Relaxed structures from a DFT study of SiMe3(NMe2) adsorbed on amorphous SiO2 with 4.1 F per nm²

They can include metastable forms and reference structures, such as a clean host or a free molecule. Learned potentials proposed many of the starting structures, and made any amorphous part.

A slab (C5F6H21NO54Si30), relaxed in r2SCAN+rVV10 with the first 34 atoms held:
117
Lattice="12.0481 0 0 -0.1842 12.0409 0 0 0 31" pbc="T T F"
H 6.495 8.504 5
H 1.397 2.37 5.221
H 5.891 4.253 5.189
H 11.44 11.547 5.236
O 0.269 11.591 5.618
O 0.771 2.226 5.933
O 8.161 3.645 6.092
H 10.633 4.226 6.212
Si 6.606 3.958 6.436
Si 6.571 8.685 6.449
Si 0.771 0.764 6.654
O 7.192 10.182 6.744
H 2.94 4.14 6.884
Si 9.444 3.98 7.027
O 5.941 2.668 7.147
O 7.549 7.546 7.092
O 5.076 8.57 7.086
O 2.237 0.405 7.21
O 6.488 5.182 7.481
O 9.145 0.083 7.704
O 11.695 0.874 7.784
O 9.067 5.368 7.81
O 3.884 10.753 7.875
O 9.703 2.679 7.951
Si 7.654 6.183 7.968
Si 7.948 10.878 8
Si 3.326 0.06 8.346
Si 10.2 1.178 8.301
Si 4.285 9.267 8.312
O 8.806 9.659 8.647
O 2.967 8.441 8.835
O 6.863 11.426 9.101
O 5.329 9.28 9.562
O 2.308 11.819 9.685
Si 3.016 4.298 8.328
O 3.023 5.893 8.464
O 4.472 1.163 8.66
Si 5.36 2.515 8.66
O 4.383 3.746 8.991
O 1.804 3.587 9.137
O 7.306 6.457 9.519
Si 2.847 7.021 9.575
O 6.544 2.624 9.775
O 10.354 1.102 9.903
Si 9.182 9.481 10.223
O 1.407 6.774 10.281
O 10.661 10.023 10.501
O 11.748 3.282 10.559
O 4.126 7.041 10.588
Si 1.318 3.315 10.662
O 9.004 7.964 10.737
Si 7.104 11.501 10.709
O 9.057 3.189 10.75
Si 10.468 2.372 10.914
Si 4.97 8.402 10.923
O 7.965 0.875 11.048
Si 7.623 2.45 10.967
Si 7.66 7.085 10.956
Si 2.002 0.289 11.133
O 8.144 10.35 11.099
O 1.974 1.921 11.202
O 0.317 11.816 11.354
O 6.404 7.955 11.523
O 1.744 4.571 11.619
O 5.852 11.373 11.733
Si 1.215 6.107 11.758
Si 11.404 10.615 11.807
O 4.007 9.27 11.884
O 7.974 5.928 12.033
O 2.748 11.62 12.257
O 10.721 1.84 12.409
O 11.753 6.065 12.379
O 0.211 9.364 12.366
O 7.106 2.824 12.459
H 4.433 5.168 12.587
O 1.942 7.228 12.693
O 10.347 11.266 12.868
Si 3.359 10.29 12.965
H 3.987 3.535 13.089
Si 1.142 8.487 13.361
Si 5.894 11.405 13.376
Si 10.254 0.716 13.459
C 4.362 4.495 13.451
Si 8.554 5.702 13.507
F 9.194 4.262 13.581
O 8.727 1.063 13.839
Si 7.372 1.941 13.805
H 5.38 4.345 13.835
O 6.175 0.866 13.927
Si 11.311 6.488 13.896
O 9.72 6.751 13.886
O 2.271 9.513 13.886
F 7.119 10.548 13.865
O 4.543 10.764 13.945
H 2.281 2.137 13.98
H 4.151 6.999 14.105
H 0.888 3.196 14.256
O 0.098 7.788 14.401
N 3.471 5.048 14.461
F 7.407 5.811 14.563
C 1.732 2.699 14.739
F 11.105 0.844 14.771
F 11.606 5.296 14.876
C 3.984 6.32 14.949
F 7.309 2.9 15.039
H 1.326 1.973 15.447
H 4.942 6.225 15.482
Si 2.852 3.902 15.628
H 3.265 6.793 15.619
H 4.688 2.213 15.72
C 4.228 2.908 16.425
H 1.289 5.611 16.574
H 5.018 3.549 16.822
C 1.962 4.85 16.968
H 3.837 2.313 17.256
H 1.363 4.162 17.569
H 2.672 5.336 17.64

A slab (C5F6H21NO54Si30), relaxed in r2SCAN+rVV10 with the first 34 atoms held:
117
Lattice="12.0481 0 0 -0.1842 12.0409 0 0 0 31" pbc="T T F"
H 6.495 8.504 5
H 1.397 2.37 5.221
H 5.891 4.253 5.189
H 11.44 11.547 5.236
O 0.269 11.591 5.618
O 0.771 2.226 5.933
O 8.161 3.645 6.092
H 10.633 4.226 6.212
Si 6.606 3.958 6.436
Si 6.571 8.685 6.449
Si 0.771 0.764 6.654
O 7.192 10.182 6.744
H 2.94 4.14 6.884
Si 9.444 3.98 7.027
O 5.941 2.668 7.147
O 7.549 7.546 7.092
O 5.076 8.57 7.086
O 2.237 0.405 7.21
O 6.488 5.182 7.481
O 9.145 0.083 7.704
O 11.695 0.874 7.784
O 9.067 5.368 7.81
O 3.884 10.753 7.875
O 9.703 2.679 7.951
Si 7.654 6.183 7.968
Si 7.948 10.878 8
Si 3.326 0.06 8.346
Si 10.2 1.178 8.301
Si 4.285 9.267 8.312
O 8.806 9.659 8.647
O 2.967 8.441 8.835
O 6.863 11.426 9.101
O 5.329 9.28 9.562
O 2.308 11.819 9.685
Si 3.015 4.297 8.328
O 3.012 5.891 8.471
O 4.471 1.163 8.66
Si 5.36 2.515 8.662
O 4.383 3.747 8.989
O 1.802 3.582 9.132
O 7.306 6.457 9.519
Si 2.839 7.025 9.577
O 6.54 2.619 9.782
O 10.355 1.099 9.902
Si 9.181 9.481 10.223
O 1.388 6.796 10.271
O 11.741 3.283 10.55
O 10.659 10.026 10.501
O 4.115 7.041 10.594
O 9.055 3.189 10.738
Si 1.31 3.317 10.655
O 9.004 7.964 10.736
Si 7.105 11.499 10.709
Si 10.464 2.371 10.909
Si 4.966 8.4 10.922
O 7.97 0.87 11.048
Si 7.626 2.446 10.969
Si 7.66 7.084 10.956
Si 2.002 0.294 11.132
O 8.141 10.346 11.1
O 1.967 1.926 11.202
O 0.319 11.816 11.354
O 6.401 7.951 11.522
O 1.719 4.589 11.603
Si 1.183 6.124 11.743
O 5.851 11.375 11.733
Si 11.406 10.613 11.807
O 4.006 9.274 11.881
O 7.98 5.93 12.033
O 2.749 11.627 12.257
O 10.715 1.843 12.404
O 11.729 6.081 12.377
O 0.212 9.358 12.357
O 7.135 2.814 12.469
H 3.944 4.819 12.745
O 1.933 7.218 12.692
H 4.424 3.134 12.937
O 10.356 11.266 12.872
Si 3.357 10.293 12.961
Si 1.139 8.483 13.36
Si 5.896 11.4 13.375
Si 10.268 0.719 13.462
C 4.342 4.094 13.456
Si 8.548 5.704 13.512
F 9.191 4.266 13.591
H 5.351 4.413 13.726
Si 7.387 1.931 13.815
O 6.189 0.858 13.934
O 8.745 1.056 13.862
H 1.115 3.287 13.874
Si 11.304 6.492 13.906
O 9.709 6.754 13.904
O 2.265 9.515 13.879
F 7.114 10.533 13.86
O 4.54 10.766 13.944
H 2.092 1.871 14.287
H 4.237 6.586 14.402
O 0.089 7.797 14.4
C 1.767 2.857 14.636
F 7.383 5.805 14.55
F 11.146 0.859 14.756
F 11.597 5.296 14.878
F 7.314 2.892 15.048
Si 3.272 3.912 14.979
C 3.742 6.591 15.374
H 1.161 2.693 15.53
N 2.77 5.511 15.465
H 3.239 7.558 15.488
H 4.619 2.082 15.991
H 4.518 6.54 16.155
C 4.269 3.065 16.32
H 5.152 3.649 16.592
C 2.016 5.603 16.707
H 1.447 6.539 16.739
H 1.302 4.782 16.785
H 3.674 2.914 17.224
H 2.665 5.58 17.596

A slab (C5F6H21NO54Si30), relaxed in r2SCAN+rVV10 with the first 34 atoms held:
117
Lattice="12.0481 0 0 -0.1842 12.0409 0 0 0 31" pbc="T T F"
H 6.495 8.504 5
H 1.397 2.37 5.221
H 5.891 4.253 5.189
H 11.44 11.547 5.236
O 0.269 11.591 5.618
O 0.771 2.226 5.933
O 8.161 3.645 6.092
H 10.633 4.226 6.212
Si 6.606 3.958 6.436
Si 6.571 8.685 6.449
Si 0.771 0.764 6.654
O 7.192 10.182 6.744
H 2.94 4.14 6.884
Si 9.444 3.98 7.027
O 5.941 2.668 7.147
O 7.549 7.546 7.092
O 5.076 8.57 7.086
O 2.237 0.405 7.21
O 6.488 5.182 7.481
O 9.145 0.083 7.704
O 11.695 0.874 7.784
O 9.067 5.368 7.81
O 3.884 10.753 7.875
O 9.703 2.679 7.951
Si 7.654 6.183 7.968
Si 7.948 10.878 8
Si 3.326 0.06 8.346
Si 10.2 1.178 8.301
Si 4.285 9.267 8.312
O 8.806 9.659 8.647
O 2.967 8.441 8.835
O 6.863 11.426 9.101
O 5.329 9.28 9.562
O 2.308 11.819 9.685
Si 3.014 4.298 8.328
O 3.021 5.893 8.464
O 4.472 1.162 8.66
Si 5.359 2.515 8.66
O 4.381 3.745 8.991
O 1.801 3.588 9.136
O 7.306 6.457 9.519
Si 2.847 7.022 9.575
O 6.543 2.626 9.774
O 10.353 1.102 9.903
Si 9.182 9.481 10.223
O 1.407 6.776 10.282
O 10.661 10.022 10.501
O 11.746 3.282 10.56
O 4.126 7.041 10.588
Si 1.316 3.315 10.662
O 9.003 7.965 10.738
Si 7.104 11.501 10.708
O 9.056 3.189 10.752
Si 10.466 2.371 10.915
Si 4.969 8.402 10.923
O 7.962 0.876 11.048
Si 7.62 2.452 10.967
Si 7.659 7.085 10.956
Si 2.001 0.289 11.133
O 8.145 10.352 11.099
O 1.973 1.921 11.199
O 0.316 11.816 11.354
O 6.403 7.956 11.523
O 1.743 4.572 11.619
O 5.851 11.371 11.732
Si 1.213 6.108 11.758
Si 11.404 10.615 11.808
O 4.005 9.27 11.883
O 7.974 5.929 12.033
O 2.747 11.62 12.257
O 10.719 1.839 12.41
O 11.751 6.068 12.376
O 0.211 9.364 12.366
O 7.101 2.827 12.458
H 4.421 5.227 12.649
O 1.941 7.225 12.695
O 10.347 11.266 12.868
Si 3.358 10.29 12.965
H 3.985 3.574 13.095
Si 1.141 8.486 13.362
Si 5.893 11.405 13.375
Si 10.249 0.715 13.459
C 4.348 4.526 13.491
Si 8.55 5.705 13.509
F 9.187 4.263 13.586
O 8.722 1.063 13.835
Si 7.367 1.942 13.804
O 6.171 0.867 13.924
H 2.287 2.15 13.921
H 5.366 4.372 13.878
Si 11.31 6.488 13.895
O 9.718 6.751 13.888
O 2.27 9.512 13.887
F 7.118 10.551 13.865
O 4.542 10.763 13.945
H 0.875 3.17 14.24
H 4.097 7.01 14.209
O 0.096 7.788 14.4
N 3.445 5.041 14.509
F 7.402 5.819 14.563
C 1.727 2.67 14.703
F 11.095 0.843 14.774
F 11.608 5.295 14.872
F 7.305 2.899 15.039
C 3.937 6.305 15.034
H 1.335 1.907 15.381
Si 2.829 3.854 15.637
H 4.895 6.209 15.568
H 4.68 2.181 15.684
H 3.209 6.749 15.715
C 4.208 2.847 16.41
H 1.238 5.512 16.625
H 4.991 3.482 16.833
C 1.92 4.749 17
H 3.818 2.222 17.218
H 1.328 4.035 17.577
H 2.619 5.225 17.692

A slab (C5F6H21NO54Si30), relaxed in r2SCAN+rVV10 with the first 34 atoms held:
117
Lattice="12.0481 0 0 -0.1842 12.0409 0 0 0 31" pbc="T T F"
H 6.495 8.504 5
H 1.397 2.37 5.221
H 5.891 4.253 5.189
H 11.44 11.547 5.236
O 0.269 11.591 5.618
O 0.771 2.226 5.933
O 8.161 3.645 6.092
H 10.633 4.226 6.212
Si 6.606 3.958 6.436
Si 6.571 8.685 6.449
Si 0.771 0.764 6.654
O 7.192 10.182 6.744
H 2.94 4.14 6.884
Si 9.444 3.98 7.027
O 5.941 2.668 7.147
O 7.549 7.546 7.092
O 5.076 8.57 7.086
O 2.237 0.405 7.21
O 6.488 5.182 7.481
O 9.145 0.083 7.704
O 11.695 0.874 7.784
O 9.067 5.368 7.81
O 3.884 10.753 7.875
O 9.703 2.679 7.951
Si 7.654 6.183 7.968
Si 7.948 10.878 8
Si 3.326 0.06 8.346
Si 10.2 1.178 8.301
Si 4.285 9.267 8.312
O 8.806 9.659 8.647
O 2.967 8.441 8.835
O 6.863 11.426 9.101
O 5.329 9.28 9.562
O 2.308 11.819 9.685
Si 3.007 4.304 8.332
O 3.001 5.897 8.474
O 4.469 1.165 8.66
Si 5.353 2.519 8.658
O 4.379 3.751 8.985
O 1.802 3.595 9.153
O 7.306 6.458 9.515
Si 2.83 7.027 9.588
O 6.53 2.621 9.783
O 10.342 1.096 9.902
Si 9.189 9.483 10.221
O 1.386 6.8 10.289
O 11.725 3.285 10.537
O 10.666 10.027 10.503
O 4.124 7.038 10.585
Si 1.294 3.332 10.673
O 9.011 7.968 10.729
Si 7.106 11.495 10.708
O 9.04 3.183 10.754
Si 10.456 2.371 10.904
Si 7.678 7.078 10.949
Si 4.978 8.389 10.918
Si 7.608 2.443 10.972
Si 2.002 0.298 11.132
O 7.959 0.871 11.056
O 8.151 10.351 11.101
O 1.949 1.931 11.214
O 0.322 11.812 11.359
O 6.413 7.933 11.521
O 1.672 4.594 11.641
O 5.859 11.366 11.739
Si 1.138 6.144 11.77
Si 11.424 10.598 11.809
O 4.027 9.272 11.878
O 8.036 5.906 11.994
O 2.756 11.626 12.251
O 10.727 1.831 12.393
O 11.719 6.239 12.429
O 0.237 9.351 12.353
O 7.09 2.805 12.472
O 1.995 7.195 12.701
O 10.377 11.251 12.888
Si 3.365 10.288 12.95
Si 1.168 8.457 13.337
Si 10.275 0.711 13.447
Si 5.9 11.387 13.378
F 9.214 4.14 13.501
Si 8.611 5.602 13.452
O 8.75 1.05 13.846
Si 7.386 1.919 13.808
O 2.284 9.503 13.87
F 7.116 10.516 13.872
O 4.542 10.761 13.946
O 6.2 0.839 13.953
O 9.77 6.58 13.958
Si 11.394 6.399 14.129
F 0.007 4.96 14.44
O 0.178 7.792 14.43
F 7.414 5.669 14.469
F 11.14 0.879 14.753
F 7.328 2.865 15.057
H 2.299 6.228 15.425
H 9.803 8.036 16.023
H 10.208 4.431 16.074
H 9.047 5.769 16.236
N 11.079 6.366 16.23
H 0.694 3.551 16.258
C 2.081 6.613 16.423
H 2.047 7.701 16.372
C 10.011 5.384 16.563
H 11.418 8.425 16.63
C 10.607 7.703 16.68
H 2.919 6.339 17.07
C 0.673 4.019 17.241
Si 0.545 5.874 17.161
H 9.952 5.22 17.643
H 1.61 3.773 17.748
H 10.228 7.651 17.703
H 11.914 3.567 17.821
C 0.344 6.519 18.905
H 0.39 7.608 18.963
H 11.463 6.194 19.378
H 1.166 6.125 19.509
